Relaxed crystal structures

MnTiO4 (I41/a), relaxed in r2SCAN+U:
{"group": "I4_1/a", "origin": 2, "cell": {"a": 8.997, "c": 5.855}, "sites": [["Mn", "8c", 0, 0, 0], ["Ti", "8d", 0, 0, 0.5], ["O", "16f", 0.1527, 0.1486, 0.005], ["O", "16f", 0.1523, 0.1565, 0.4942]]}
